Relaxed point defects in WMo (Cmmm)

Each is one defect in a periodic cell, named by the atoms that it adds and removes. Nearby atoms may have rearranged, and its site needn't be the most stable one. Unless it was free, the lattice is the bulk crystal's, which may come from another functional.

Ir in place of one W atom (IrMo24W23), relaxed in r2SCAN:
48
Lattice="9.4784 0 0 3.1595 0 -8.9366 0 8.942 -4.4683" pbc="T T T"
Mo 4.746 4.476 -11.169
Mo 7.904 4.474 -11.169
Mo 11.062 4.472 -11.169
Mo 3.163 6.742 -11.198
Mo 6.322 6.709 -11.175
Mo 9.487 6.714 -11.17
Ir 3.166 0.003 -8.935
W 6.302 0.003 -8.935
W 9.506 0.003 -8.935
W 7.905 2.237 -8.935
W 4.757 2.258 -8.933
W 11.049 2.256 -8.934
W 3.163 4.476 -8.947
W 6.327 4.479 -8.935
W 9.481 4.492 -8.923
W 4.744 6.706 -8.933
W 7.904 6.706 -8.937
W 11.064 6.708 -8.934
Mo 4.764 0.003 -6.671
Mo 7.904 0.003 -6.699
Mo 11.044 0.003 -6.671
Mo 3.164 2.205 -6.735
Mo 6.323 2.236 -6.704
Mo 9.487 2.237 -6.701
Mo 1.585 4.474 -6.701
Mo 4.745 4.473 -6.7
Mo 7.904 4.475 -6.701
Mo 3.161 6.71 -6.701
Mo 6.325 6.712 -6.697
Mo 9.484 6.742 -6.666
W 3.169 0.004 -4.477
W 6.324 0.003 -4.466
W 9.479 0.002 -4.456
W 1.585 2.24 -4.467
W 4.745 2.242 -4.465
W 7.905 2.241 -4.468
W 3.167 4.456 -4.478
W 6.321 4.468 -4.467
W 9.485 4.471 -4.454
W 1.599 6.692 -4.467
W 4.743 6.711 -4.466
W 7.891 6.69 -4.469
Mo 1.605 0.003 -2.263
Mo 7.885 0.003 -2.261
Mo 4.744 0.003 -2.233
Mo 3.161 2.234 -2.231
Mo 6.327 2.239 -2.226
Mo 9.485 2.205 -2.203

Ir in place of one Mo atom (IrMo23W24), relaxed in r2SCAN:
48
Lattice="9.4784 0 0 3.1595 0 -8.9366 0 8.942 -4.4683" pbc="T T T"
Mo 4.746 4.463 -11.157
Mo 3.146 6.679 -11.169
Mo 6.342 6.682 -11.17
Mo 9.483 6.707 -11.168
W 4.743 6.732 -8.967
W 9.484 0.004 -8.934
W 4.746 2.215 -8.902
W 7.903 2.235 -8.934
W 11.064 2.24 -8.929
W 3.165 4.473 -8.935
W 6.324 4.475 -8.935
W 9.484 4.474 -8.935
W 7.903 6.707 -8.94
W 11.064 6.713 -8.935
Ir 4.746 0.003 -6.7
Mo 7.876 0.003 -6.701
Mo 11.092 0.003 -6.7
Mo 9.485 2.241 -6.701
Mo 3.147 2.266 -6.699
Mo 6.342 2.269 -6.701
Mo 1.58 4.496 -6.688
Mo 4.743 4.485 -6.713
Mo 7.909 4.481 -6.701
Mo 3.165 6.707 -6.7
Mo 6.324 6.709 -6.699
Mo 9.484 6.708 -6.702
W 9.483 0.002 -4.467
W 1.586 2.238 -4.466
W 4.743 2.215 -4.503
W 7.904 2.237 -4.469
W 3.165 4.474 -4.466
W 6.323 4.472 -4.467
W 9.485 4.476 -4.466
W 4.743 6.71 -4.467
W 7.903 6.711 -4.464
W 3.148 0.003 -4.444
W 6.34 0.003 -4.446
W 1.586 6.733 -4.43
Mo 1.582 0.002 -2.217
Mo 4.747 0.004 -2.247
Mo 7.904 0.003 -2.232
Mo 3.164 2.241 -2.233
Mo 6.324 2.239 -2.231
Mo 9.484 2.239 -2.233
Mo 4.749 4.451 -2.245
Mo 7.899 4.467 -2.232
W 3.181 0.003 -0.021
W 9.468 0.003 -0.018
